Relaxed structures from a DFT study of a free-standing (-111) film of 6 cation layers cut from monoclinic (P21/c) Hf0.5Zr0.5O2; Hf and Zr in alternate planes, bare, doped with 1 Sr for Hf and 1 O vacancy per 44 Å² cell

They can include metastable forms, forms that only their symmetry keeps from distorting, and reference structures, such as a clean host or a free molecule. Many lattices were held, and may come from another functional. Learned potentials proposed many of the starting structures, and made any amorphous part.

A film (11 Hf, 47 O, 1 Sr and 12 Zr atoms), relaxed in r2SCAN+rVV10:
71
Lattice="6.7262 0 0 3.2387 6.5365 0 0 0 31.9" pbc="T T F"
O 8.501 4.369 7.001
O 5.557 3.521 7.447
O 0.272 0.191 7.547
O 3.403 2.329 7.857
Zr 3.535 4.465 7.862
Hf 5.391 1.574 8.163
O 7.277 6.509 8.196
Zr 2.079 0.868 8.428
Hf 7.139 4.46 8.449
O 7.34 2.32 8.943
O 5.163 5.419 9.144
O 2.36 4.534 9.488
O 5.126 1.882 10.117
O 2.373 1.153 10.508
O 6.889 4.265 10.724
O 0.197 0.02 11.15
Zr 7.109 2.079 11.051
Hf 5.381 5.639 11.276
Zr 8.851 5.007 11.469
O 4.093 4.089 11.613
Hf 3.859 2.071 11.747
O 7.334 6.428 12.04
O 1.905 2.974 12.264
O 5.79 2.164 12.616
O 5.153 6.084 13.289
O 9.096 5.277 13.68
O 3.623 1.862 13.882
Zr 7.104 6.189 14.192
O 6.916 4.146 14.292
Hf 2.13 3.272 14.458
Zr 5.609 2.597 14.622
O 0.842 1.7 14.746
Hf 3.869 6.21 14.876
O 4.101 4.02 15.195
O 5.384 0.587 15.412
O 5.805 6.294 15.779
O 1.909 3.678 16.442
O 5.865 2.875 16.831
O 3.625 6.002 17.026
Zr 3.881 3.796 17.341
O 3.688 1.752 17.472
Hf 5.625 0.867 17.603
Zr 2.372 0.196 17.779
O 7.574 5.838 17.903
Hf 7.346 3.813 18.041
O 0.863 1.619 18.361
O 5.385 4.727 18.559
O 2.565 3.903 18.907
O 5.43 1.244 19.614
O 2.612 0.481 20
O 7.112 3.594 20.186
Zr 7.345 1.387 20.514
O 3.703 5.894 20.694
Hf 5.63 5.006 20.817
Zr 2.391 4.323 20.897
O 4.323 3.42 21.004
Hf 4.109 1.408 21.17
O 7.665 5.778 21.419
O 2.111 2.304 21.734
O 6.067 1.604 22.176
O 5.566 5.271 22.801
O 2.513 4.481 23.075
O 3.789 1.105 23.21
Zr 7.497 5.489 23.533
Hf 2.359 2.515 23.84
Zr 5.754 1.896 24.175
O 7.114 3.643 24.36
O 1.062 1.235 24.593
Sr 4.093 5.405 24.708
O 5.389 0.007 24.888
O 4.066 2.956 24.899

A film (11 Hf, 47 O, 1 Sr and 12 Zr atoms), relaxed in r2SCAN+rVV10:
71
Lattice="6.7262 0 0 3.2387 6.5365 0 0 0 31.9" pbc="T T F"
O 8.513 4.306 6.975
O 5.571 3.459 7.421
O 0.285 0.131 7.522
O 3.417 2.271 7.841
Zr 3.547 4.405 7.837
Hf 5.405 1.513 8.137
O 7.288 6.448 8.161
Zr 2.093 0.806 8.405
Hf 7.151 4.4 8.424
O 7.353 2.259 8.92
O 5.177 5.357 9.12
O 2.369 4.484 9.461
O 5.14 1.811 10.093
O 2.386 1.087 10.485
O 6.9 4.202 10.699
Zr 7.119 2.015 11.027
O 3.45 6.496 11.135
Hf 5.394 5.574 11.256
Zr 8.863 4.946 11.443
O 4.101 4.024 11.582
Hf 3.875 2.005 11.722
O 7.345 6.363 12.02
O 1.917 2.911 12.232
O 5.799 2.111 12.595
O 5.167 6.003 13.272
O 9.101 5.213 13.658
O 3.635 1.784 13.857
Zr 7.112 6.118 14.177
O 6.921 4.078 14.285
Hf 2.141 3.197 14.411
Zr 5.616 2.523 14.612
O 0.841 1.623 14.699
Hf 3.877 6.138 14.857
O 4.109 3.946 15.164
O 5.387 0.513 15.423
O 5.81 6.253 15.767
O 1.913 3.553 16.384
O 5.859 2.793 16.847
O 3.628 5.923 17.004
Zr 3.864 3.723 17.336
Hf 5.637 0.766 17.624
O 3.741 1.655 17.581
Zr 2.37 0.13 17.774
O 7.558 5.735 17.88
Hf 7.387 3.716 18.003
O 0.825 1.53 18.376
O 5.331 4.714 18.632
O 2.551 3.746 18.786
O 5.557 0.763 19.765
O 2.567 0.431 19.969
O 7.068 3.49 20.148
Zr 0.727 1.451 20.582
Zr 5.689 4.903 20.814
O 4.381 3.405 20.929
Sr 2.353 4.649 20.885
Hf 4.13 1.45 21.148
O 7.292 5.959 21.763
O 2.165 2.184 21.894
O 4.15 6.023 21.854
O 6.114 1.765 22.091
O 5.883 4.39 23.164
O 4.04 1.377 23.291
O 8.88 4.445 23.368
Hf 4.015 5.455 23.843
Zr 7.35 5.887 23.764
Hf 2.412 2.486 23.924
Zr 5.754 2.413 23.967
O 2.265 0.137 24.513
O 5.962 0.177 24.473
O 4.055 3.486 24.754
O 7.451 2.63 24.925

A film (11 Hf, 47 O, 1 Sr and 12 Zr atoms), relaxed in r2SCAN+rVV10:
71
Lattice="6.7262 0 0 3.2387 6.5365 0 0 0 32.2" pbc="T T F"
O 8.529 4.277 6.991
O 5.585 3.426 7.432
O 0.299 0.092 7.538
O 3.432 2.229 7.837
Zr 3.565 4.368 7.852
Hf 5.42 1.478 8.151
O 7.31 6.412 8.202
Zr 2.107 0.773 8.415
Hf 7.168 4.362 8.439
O 7.367 2.223 8.926
O 5.192 5.322 9.132
O 2.392 4.421 9.48
O 5.153 1.801 10.103
O 2.399 1.064 10.493
O 6.915 4.17 10.711
Zr 7.137 1.987 11.037
O 3.46 6.462 11.117
Hf 5.407 5.547 11.26
Zr 8.877 4.918 11.455
O 4.124 4 11.62
Hf 3.886 1.979 11.73
O 7.356 6.337 12.016
O 1.933 2.884 12.251
O 5.82 2.051 12.604
O 5.174 6.028 13.267
O 9.114 5.204 13.656
O 3.646 1.772 13.863
O 6.938 4.058 14.232
Zr 7.127 6.108 14.172
Hf 2.154 3.189 14.432
Zr 5.624 2.526 14.601
O 0.875 1.627 14.773
Hf 3.887 6.126 14.852
O 4.112 3.944 15.148
O 5.411 0.513 15.393
O 5.829 6.155 15.761
O 1.931 3.687 16.41
O 5.859 2.855 16.79
O 3.634 5.914 17.002
O 3.682 1.68 17.304
Zr 3.897 3.738 17.321
Hf 5.642 0.82 17.56
Zr 2.363 0.175 17.726
Hf 7.378 3.724 17.981
O 7.624 5.785 17.962
O 0.859 1.578 18.212
O 5.39 4.665 18.556
O 2.64 3.738 18.952
O 5.27 1.402 19.534
O 2.703 0.401 19.927
O 7.152 3.745 20.12
O 3.813 5.557 20.648
Sr 7.373 1.414 20.728
Hf 5.765 5.092 20.676
Zr 2.249 4.465 20.855
Zr 4.139 1.328 21.122
O 7.624 5.88 21.56
O 2.598 2.614 21.651
O 5.604 2.454 22.082
O 5.482 5.226 22.72
O 2.479 4.655 23.083
O 3.812 1.136 23.393
O 0.965 1.12 23.473
Hf 2.418 2.688 23.725
Zr 7.264 5.613 23.941
Zr 5.749 2.079 24.026
Hf 4.103 5.65 24.152
O 7.311 3.487 24.437
O 4.139 3.419 24.641
O 5.743 0.088 24.79
O 5.763 5.86 25.209

A film (11 Hf, 47 O, 1 Sr and 12 Zr atoms), relaxed in r2SCAN+rVV10:
71
Lattice="6.7262 0 0 3.2387 6.5365 0 0 0 31.9" pbc="T T F"
O 8.518 4.318 6.982
O 5.576 3.471 7.428
O 0.29 0.144 7.528
O 3.422 2.284 7.849
Zr 3.552 4.418 7.844
Hf 5.41 1.525 8.144
O 7.294 6.461 8.169
Zr 2.098 0.819 8.412
Hf 7.156 4.412 8.431
O 7.359 2.271 8.928
O 5.182 5.369 9.126
O 2.374 4.499 9.467
O 5.148 1.821 10.101
O 2.393 1.099 10.493
O 6.907 4.214 10.706
Zr 7.126 2.027 11.035
O 3.458 6.508 11.145
Hf 5.402 5.586 11.264
Zr 8.871 4.958 11.449
O 4.107 4.035 11.584
Hf 3.884 2.017 11.73
O 7.354 6.374 12.029
O 1.925 2.922 12.24
O 5.807 2.128 12.603
O 5.176 6.007 13.28
O 9.11 5.221 13.665
O 3.645 1.794 13.864
Zr 7.122 6.128 14.186
O 6.934 4.088 14.309
Hf 2.153 3.206 14.415
Zr 5.63 2.527 14.625
O 0.852 1.631 14.696
Hf 3.883 6.149 14.865
O 4.122 3.956 15.168
O 5.397 0.52 15.432
O 5.818 6.272 15.772
O 1.937 3.533 16.397
O 5.88 2.796 16.863
O 3.636 5.935 17.009
Zr 3.884 3.726 17.33
O 3.758 1.661 17.578
Hf 5.647 0.767 17.661
Zr 2.379 0.158 17.773
O 7.563 5.736 17.897
Hf 7.427 3.709 18.017
O 0.828 1.529 18.402
O 5.342 4.724 18.613
O 2.595 3.776 18.802
O 5.563 0.738 19.81
O 2.568 0.463 19.967
O 7.094 3.469 20.145
Zr 0.731 1.464 20.631
Zr 5.694 4.91 20.706
Sr 2.427 4.728 20.91
O 4.497 3.366 21.083
Hf 4.104 1.38 21.262
O 2.202 2.325 21.799
O 7.188 5.769 21.819
O 4.397 6.04 21.983
O 6.05 1.509 22.191
O 2.482 4.708 23.307
O 3.855 1.247 23.357
Hf 2.389 2.717 23.789
O 7.12 3.61 23.944
Zr 7.415 5.692 23.911
Zr 5.754 2.112 24.135
Hf 4.018 5.855 24.051
O 1.076 1.311 24.429
O 4.181 3.402 24.643
O 5.693 0.128 24.918
O 5.76 5.676 24.914

A film (11 Hf, 47 O, 1 Sr and 12 Zr atoms), relaxed in r2SCAN+rVV10:
71
Lattice="6.7262 0 0 3.2387 6.5365 0 0 0 31.9" pbc="T T F"
O 8.458 4.333 6.985
O 5.51 3.501 7.435
O 0.225 0.187 7.535
O 3.356 2.345 7.937
Zr 3.487 4.462 7.853
O 7.208 6.501 8.108
Hf 5.342 1.561 8.158
Zr 2.03 0.853 8.424
Hf 7.091 4.456 8.429
O 7.295 2.311 8.948
O 5.118 5.407 9.134
O 2.288 4.615 9.461
O 5.093 1.786 10.121
O 2.328 1.11 10.51
O 6.845 4.243 10.712
Zr 7.058 2.05 11.052
O 0.165 0.004 11.242
Hf 5.337 5.602 11.277
O 4.021 4.046 11.506
Zr 8.807 4.972 11.461
Hf 3.819 2.04 11.743
O 7.294 6.39 12.064
O 1.86 2.944 12.26
O 5.728 2.244 12.6
O 5.136 5.873 13.312
O 9.047 5.185 13.692
O 3.59 1.794 13.868
Zr 7.062 6.113 14.204
Hf 2.09 3.18 14.459
O 6.899 4.094 14.518
O 7.486 1.599 14.57
Zr 5.566 2.504 14.65
Hf 3.828 6.132 14.879
O 4.048 3.933 15.238
O 5.344 0.497 15.455
O 5.742 6.448 15.745
O 1.938 3.241 16.489
O 5.773 2.682 16.844
O 3.607 5.868 17.005
Zr 3.821 3.63 17.391
Hf 5.628 0.642 17.71
O 7.469 5.672 17.697
Zr 2.313 0.112 17.777
O 3.798 1.63 18.038
Hf 7.295 3.65 18.005
O 7.441 1.542 18.429
O 5.331 4.621 18.514
O 2.468 3.917 18.893
O 5.852 0.059 19.851
O 2.306 0.253 19.859
O 7.018 3.529 20.098
Zr 0.654 1.303 20.716
Hf 5.571 4.955 20.673
Zr 8.861 4.503 20.903
Sr 4.061 1.427 20.991
O 4.064 3.819 20.991
O 2.002 2.528 21.74
O 7.169 5.514 21.785
O 4.473 6.24 22.044
O 6.096 1.882 22.165
O 2.49 4.771 23
O 3.848 1.284 23.453
Hf 2.403 2.76 23.74
Zr 7.4 5.748 23.898
Hf 4.023 5.83 24.039
Zr 5.798 2.156 24.11
O 7.239 3.678 24.212
O 1.071 1.33 24.329
O 4.181 3.6 24.505
O 5.739 0.095 24.86
O 5.768 5.762 24.915

A film (11 Hf, 47 O, 1 Sr and 12 Zr atoms), relaxed in r2SCAN+rVV10:
71
Lattice="6.7262 0 0 3.2387 6.5365 0 0 0 32.3" pbc="T T F"
O 8.567 4.341 7.01
O 5.621 3.495 7.455
O 0.338 0.156 7.563
O 3.47 2.294 7.859
Zr 3.603 4.435 7.87
Hf 5.456 1.544 8.175
O 7.347 6.477 8.225
Zr 2.145 0.842 8.443
Hf 7.206 4.426 8.458
O 7.401 2.289 8.948
O 5.229 5.389 9.162
O 2.432 4.484 9.496
O 5.188 1.863 10.127
O 2.432 1.131 10.52
O 6.952 4.233 10.728
Zr 7.162 2.051 11.066
O 3.5 6.523 11.152
Hf 5.446 5.611 11.278
Zr 8.91 4.977 11.469
O 4.163 4.065 11.64
Hf 3.927 2.043 11.764
O 7.389 6.4 12.03
O 1.96 2.94 12.281
O 5.859 2.115 12.634
O 5.218 6.1 13.32
O 9.156 5.226 13.644
O 3.665 1.853 13.889
O 6.944 4.104 14.223
Zr 7.172 6.151 14.196
Hf 2.157 3.246 14.451
Zr 5.635 2.583 14.662
Hf 3.891 6.188 14.829
O 0.946 1.689 14.906
O 5.494 0.562 15.198
O 4.066 3.997 15.215
O 6.146 6.289 15.969
O 8.539 3.899 16.443
O 5.732 2.926 16.816
O 3.793 5.966 16.897
Zr 3.83 3.867 17.352
Sr 5.347 0.505 17.615
O 3.352 1.945 17.651
Zr 2.159 0.337 17.806
Hf 7.254 3.594 18.026
O 7.46 1.644 18.461
O 5.622 4.876 18.516
O 2.305 4.505 18.82
O 5.352 1.098 19.851
O 2.523 0.47 20.015
O 7.062 3.55 20.202
Zr 7.202 1.378 20.616
O 4.166 3.414 20.738
Hf 5.563 4.983 20.798
O 3.659 5.902 20.879
Zr 2.262 4.375 20.952
Hf 4.019 1.384 21.268
O 7.451 5.728 21.581
O 2.076 2.337 21.791
O 5.921 1.803 22.222
O 5.333 5.083 22.818
O 2.479 4.517 23.125
O 3.775 1.087 23.38
Hf 2.316 2.547 23.852
Zr 7.203 5.454 23.917
O 1.005 0.967 24.113
Zr 5.745 1.837 24.2
O 7.201 3.392 24.401
Hf 4.07 5.431 24.355
O 4.062 3.246 24.785
O 8.852 6.407 24.884
O 5.807 5.611 25.29

A film (11 Hf, 47 O, 1 Sr and 12 Zr atoms), relaxed in r2SCAN+rVV10:
71
Lattice="6.7262 0 0 3.2387 6.5365 0 0 0 32.2" pbc="T T F"
O 8.558 4.163 6.999
O 5.565 3.408 7.405
O 0.311 0.109 7.504
Zr 3.559 4.394 7.886
O 7.221 6.446 7.88
Hf 5.421 1.471 8.131
O 3.45 2.333 8.23
Zr 2.103 0.764 8.406
Hf 7.151 4.395 8.401
O 7.36 2.237 8.934
O 5.219 5.329 9.13
O 9.019 4.839 9.426
O 5.236 1.498 10.109
O 2.308 0.949 10.492
O 6.923 4.103 10.666
Zr 7.115 1.923 11.067
O 4.029 3.929 11.281
Hf 5.442 5.427 11.32
Zr 8.834 4.883 11.454
Hf 3.853 1.937 11.621
O 3.589 6.422 11.755
O 7.327 6.375 11.961
O 1.932 2.862 12.174
O 5.719 2.181 12.554
O 5.69 4.95 13.329
O 3.54 1.698 13.746
O 8.66 4.949 13.675
Zr 7.109 6.204 14.201
Hf 2.239 3.157 14.49
O 7.416 2.027 14.633
Zr 5.49 2.555 14.604
Sr 3.859 6.171 14.572
O 4.04 3.826 15.22
O 5.277 0.684 15.381
O 5.942 6.198 15.768
O 8.539 3.807 16.36
O 5.845 2.929 16.781
O 3.613 6.022 17.097
O 3.627 1.794 17.38
Zr 3.839 3.869 17.366
Hf 5.612 0.892 17.567
Zr 2.345 0.234 17.742
Hf 7.317 3.854 18.014
O 7.558 5.89 17.957
O 0.837 1.686 18.306
O 5.377 4.74 18.552
O 2.523 3.884 18.902
O 5.385 1.341 19.562
O 2.578 0.536 19.941
O 7.084 3.635 20.172
Zr 7.334 1.442 20.444
O 3.636 5.941 20.543
Hf 5.589 5.044 20.724
Zr 2.322 4.421 20.923
O 4.292 3.478 21.028
Hf 4.093 1.433 21.147
O 7.522 5.806 21.47
O 2.116 2.35 21.702
O 6.045 1.603 22.076
O 5.317 5.473 22.701
O 2.552 4.625 23.05
O 3.844 1.202 23.262
Hf 2.386 2.634 23.748
Zr 7.258 5.583 23.79
Zr 5.805 1.926 24.05
O 7.185 3.508 24.026
O 1.088 1.134 24.283
Hf 4.131 5.557 24.297
O 4.141 3.349 24.66
O 8.897 6.507 24.772
O 5.897 5.637 25.201

A film (11 Hf, 47 O, 1 Sr and 12 Zr atoms), relaxed in r2SCAN+rVV10:
71
Lattice="6.7262 0 0 3.2387 6.5365 0 0 0 32.4" pbc="T T F"
O 8.569 4.373 7.025
O 5.634 3.52 7.471
O 0.341 0.185 7.558
O 3.485 2.309 7.833
Zr 3.603 4.455 7.885
Hf 5.474 1.571 8.177
O 7.366 6.505 8.26
Zr 2.156 0.864 8.426
Hf 7.218 4.452 8.482
O 7.416 2.313 8.945
O 5.225 5.411 9.164
O 2.455 4.488 9.52
O 5.201 1.928 10.142
O 2.457 1.132 10.487
O 6.947 4.283 10.732
O 0.234 0.009 11.097
Zr 7.193 2.068 11.059
Hf 5.423 5.652 11.271
Zr 8.895 5.004 11.514
Hf 3.932 2.088 11.726
O 4.204 4.114 11.767
O 2.024 2.967 12.091
O 7.317 6.422 12.068
O 6.046 2.202 12.759
O 5.063 6.327 13.312
O 8.988 5.338 13.681
O 3.794 1.831 13.79
Zr 7.085 6.269 14.193
Sr 1.881 2.92 14.507
O 6.608 4.336 14.474
Zr 5.407 2.751 14.677
Hf 3.789 5.998 14.889
O 3.999 4.055 15.333
O 5.67 0.765 15.375
O 2.358 0.313 15.706
O 1.874 3.582 16.702
O 5.813 2.889 16.894
O 3.597 5.985 17.083
Zr 3.741 3.806 17.51
Hf 5.598 0.89 17.675
O 3.685 1.774 17.686
O 7.469 5.854 17.675
Zr 2.316 0.223 17.804
Hf 7.293 3.841 18.148
O 0.802 1.617 18.452
O 5.348 4.779 18.662
O 2.469 4.096 19.075
O 5.388 1.088 19.703
O 2.568 0.464 20.071
O 7.047 3.546 20.291
Zr 7.319 1.351 20.586
Hf 5.565 4.966 20.866
O 3.653 5.88 20.864
O 4.261 3.367 21.043
Zr 2.297 4.339 21.099
Hf 4.081 1.34 21.287
O 7.497 5.707 21.626
O 2.102 2.274 21.85
O 6.011 1.594 22.208
O 5.343 5.217 22.884
O 2.532 4.501 23.23
O 3.828 1.077 23.396
Hf 2.374 2.51 23.907
Zr 7.242 5.449 23.972
Zr 5.794 1.805 24.196
O 1.072 0.974 24.318
O 7.203 3.377 24.3
Hf 4.121 5.422 24.451
O 4.13 3.21 24.823
O 8.884 6.401 24.933
O 5.875 5.549 25.375
